Relaxed surfaces of Se12ThPb3Bi24S4Te12 (Cm)

Miller indices refer to the conventional cell with roughly a = 15.0 Å, b = 8.8 Å, c = 27.1 Å, beta = 94.9°. A slab's termination, or an adsorbate's site, needn't be the most stable one. Unless it was free, the lattice is the bulk crystal's, which may come from another functional.

A (001) slab with H added as an adsorbate (24 Bi, 1 H, 3 Pb, 4 S, 12 Se, 12 Te and 1 Th atoms), relaxed in RPBE with the first 48 atoms held:
57
Lattice="8.6748 0 0 4.2606 7.5564 0 0 0 40.0263" pbc="T T F"
Se 4.334 0.107 6.426
Se 2.222 3.723 6.426
Se 6.379 3.727 6.386
Se 0.002 0.001 6.463
Bi 6.447 1.263 7.825
Bi 4.267 4.996 7.825
Pb 8.65 5.053 7.894
Th 2.184 1.276 8.078
S 8.849 2.399 9.746
S 4.207 2.458 9.715
S 6.436 6.53 9.746
S 10.855 6.341 9.865
Bi 0.028 0.016 11.463
Bi 4.392 0.019 11.499
Bi 2.174 3.816 11.499
Bi 6.509 3.802 11.561
Te 2.215 1.294 13.276
Te 6.542 1.317 13.266
Te 4.36 5.052 13.266
Te 8.657 5.057 13.261
Bi 4.387 2.563 15.902
Bi 8.725 2.565 15.909
Bi 6.52 6.34 15.909
Bi 10.854 6.34 15.888
Bi 0.082 0.048 17.622
Bi 4.426 0.052 17.62
Bi 2.219 3.83 17.62
Bi 6.548 3.825 17.642
Te 2.258 1.319 20.229
Te 6.588 1.316 20.249
Te 4.382 5.093 20.249
Te 8.726 5.098 20.231
Bi 4.416 2.579 21.995
Bi 8.756 2.583 21.999
Bi 6.55 6.359 21.999
Bi 10.88 6.356 21.991
Se 0.171 0.1 23.842
Se 6.638 3.878 23.844
Se 4.406 0.039 23.894
Se 2.198 3.819 23.894
Bi 2.286 1.336 25.607
Pb 6.619 1.331 25.602
Pb 4.41 5.112 25.602
Bi 8.755 5.114 25.613
Se 4.393 2.566 27.311
Se 8.838 2.626 27.27
Se 10.865 6.347 27.315
Se 6.628 6.409 27.27
Bi 4.463 0.094 29.279
Bi 2.274 3.841 29.279
Bi 6.586 3.847 29.374
Bi 0.11 0.064 30.634
Te 8.779 5.128 31.053
Te 2.636 1.54 31.244
Te 6.246 1.557 31.274
Te 4.424 4.676 31.274
H 0.094 0.055 32.453

A (001) slab with H added as an adsorbate (24 Bi, 1 H, 3 Pb, 4 S, 12 Se, 12 Te and 1 Th atoms), relaxed in RPBE with the first 44 atoms held:
57
Lattice="8.6748 0 0 4.2606 7.5564 0 0 0 40.0263" pbc="T T F"
Te 6.644 1.349 6.48
Te 2.32 1.355 6.472
Te 4.438 5.125 6.48
Te 8.786 5.133 6.473
Bi 0.155 0.09 8.199
Bi 6.623 3.869 8.199
Bi 4.483 0.086 8.252
Bi 2.277 3.863 8.252
Se 4.393 2.566 10.215
Se 10.865 6.347 10.211
Se 8.838 2.626 10.257
Se 6.628 6.409 10.257
Bi 2.286 1.336 11.919
Pb 6.619 1.331 11.924
Pb 4.41 5.112 11.924
Bi 8.755 5.114 11.913
Se 4.406 0.039 13.632
Se 2.198 3.819 13.632
Se 0.171 0.1 13.685
Se 6.638 3.878 13.682
Bi 4.416 2.579 15.531
Bi 8.756 2.583 15.528
Bi 6.55 6.359 15.528
Bi 10.88 6.356 15.535
Te 2.258 1.319 17.298
Te 6.588 1.316 17.277
Te 4.382 5.093 17.277
Te 8.726 5.098 17.295
Bi 0.082 0.048 19.904
Bi 4.426 0.052 19.906
Bi 2.219 3.83 19.906
Bi 6.548 3.825 19.884
Bi 4.387 2.563 21.625
Bi 8.725 2.565 21.617
Bi 6.52 6.34 21.617
Bi 10.854 6.34 21.638
Te 2.215 1.294 24.25
Te 6.542 1.317 24.26
Te 4.36 5.052 24.26
Te 8.657 5.057 24.265
Bi 4.392 0.019 26.027
Bi 2.174 3.816 26.027
Bi 6.509 3.802 25.965
Bi 0.028 0.016 26.063
S 8.859 2.39 27.881
S 4.198 2.453 27.934
S 10.796 6.308 27.935
S 6.432 6.547 27.881
Th 2.185 1.28 29.507
Pb 8.817 5.155 29.595
Bi 6.454 1.167 29.722
Bi 4.184 5.056 29.722
Se 12.916 7.549 31.142
Se 4.356 0.09 31.181
Se 2.215 3.756 31.18
Se 6.307 3.689 31.349
H 5.364 3.14 32.355

A (001) slab (24 Bi, 3 Pb, 4 S, 12 Se, 12 Te and 1 Th atoms), relaxed in RPBE with the first 48 atoms held:
56
Lattice="8.6748 0 0 4.2606 7.5564 0 0 0 40.0263" pbc="T T F"
Se 4.334 0.107 6.426
Se 2.222 3.723 6.426
Se 6.379 3.727 6.386
Se 0.002 0.001 6.463
Bi 6.447 1.263 7.825
Bi 4.267 4.996 7.825
Pb 8.65 5.053 7.894
Th 2.184 1.276 8.078
S 8.849 2.399 9.746
S 4.207 2.458 9.715
S 6.436 6.53 9.746
S 10.855 6.341 9.865
Bi 0.028 0.016 11.463
Bi 4.392 0.019 11.499
Bi 2.174 3.816 11.499
Bi 6.509 3.802 11.561
Te 2.215 1.294 13.276
Te 6.542 1.317 13.266
Te 4.36 5.052 13.266
Te 8.657 5.057 13.261
Bi 4.387 2.563 15.902
Bi 8.725 2.565 15.909
Bi 6.52 6.34 15.909
Bi 10.854 6.34 15.888
Bi 0.082 0.048 17.622
Bi 4.426 0.052 17.62
Bi 2.219 3.83 17.62
Bi 6.548 3.825 17.642
Te 2.258 1.319 20.229
Te 6.588 1.316 20.249
Te 4.382 5.093 20.249
Te 8.726 5.098 20.231
Bi 4.416 2.579 21.995
Bi 8.756 2.583 21.999
Bi 6.55 6.359 21.999
Bi 10.88 6.356 21.991
Se 0.171 0.1 23.842
Se 6.638 3.878 23.844
Se 4.406 0.039 23.894
Se 2.198 3.819 23.894
Bi 2.286 1.336 25.607
Pb 6.619 1.331 25.602
Pb 4.41 5.112 25.602
Bi 8.755 5.114 25.613
Se 4.393 2.566 27.311
Se 8.838 2.626 27.27
Se 10.865 6.347 27.315
Se 6.628 6.409 27.27
Bi 4.472 0.076 29.276
Bi 2.263 3.858 29.276
Bi 6.606 3.859 29.349
Bi 0.144 0.084 29.358
Te 6.62 1.337 31.064
Te 2.318 1.354 31.062
Te 4.416 5.11 31.064
Te 8.775 5.126 31.059

A (001) slab (24 Bi, 3 Pb, 4 S, 12 Se, 12 Te and 1 Th atoms), relaxed in RPBE with the first 44 atoms held:
56
Lattice="8.6748 0 0 4.2606 7.5564 0 0 0 40.0263" pbc="T T F"
Te 6.644 1.349 6.48
Te 2.32 1.355 6.472
Te 4.438 5.125 6.48
Te 8.786 5.133 6.473
Bi 0.155 0.09 8.199
Bi 6.623 3.869 8.199
Bi 4.483 0.086 8.252
Bi 2.277 3.863 8.252
Se 4.393 2.566 10.215
Se 10.865 6.347 10.211
Se 8.838 2.626 10.257
Se 6.628 6.409 10.257
Bi 2.286 1.336 11.919
Pb 6.619 1.331 11.924
Pb 4.41 5.112 11.924
Bi 8.755 5.114 11.913
Se 4.406 0.039 13.632
Se 2.198 3.819 13.632
Se 0.171 0.1 13.685
Se 6.638 3.878 13.682
Bi 4.416 2.579 15.531
Bi 8.756 2.583 15.528
Bi 6.55 6.359 15.528
Bi 10.88 6.356 15.535
Te 2.258 1.319 17.298
Te 6.588 1.316 17.277
Te 4.382 5.093 17.277
Te 8.726 5.098 17.295
Bi 0.082 0.048 19.904
Bi 4.426 0.052 19.906
Bi 2.219 3.83 19.906
Bi 6.548 3.825 19.884
Bi 4.387 2.563 21.625
Bi 8.725 2.565 21.617
Bi 6.52 6.34 21.617
Bi 10.854 6.34 21.638
Te 2.215 1.294 24.25
Te 6.542 1.317 24.26
Te 4.36 5.052 24.26
Te 8.657 5.057 24.265
Bi 4.392 0.019 26.027
Bi 2.174 3.816 26.027
Bi 6.509 3.802 25.965
Bi 0.028 0.016 26.063
S 10.836 6.33 27.663
S 8.872 2.395 27.822
S 6.443 6.552 27.822
S 4.185 2.445 27.881
Th 2.177 1.272 29.508
Bi 6.437 1.256 29.737
Bi 4.256 4.989 29.737
Pb 8.651 5.053 29.656
Se 4.338 0.096 31.144
Se 2.214 3.731 31.145
Se 12.918 7.546 31.105
Se 6.371 3.721 31.165
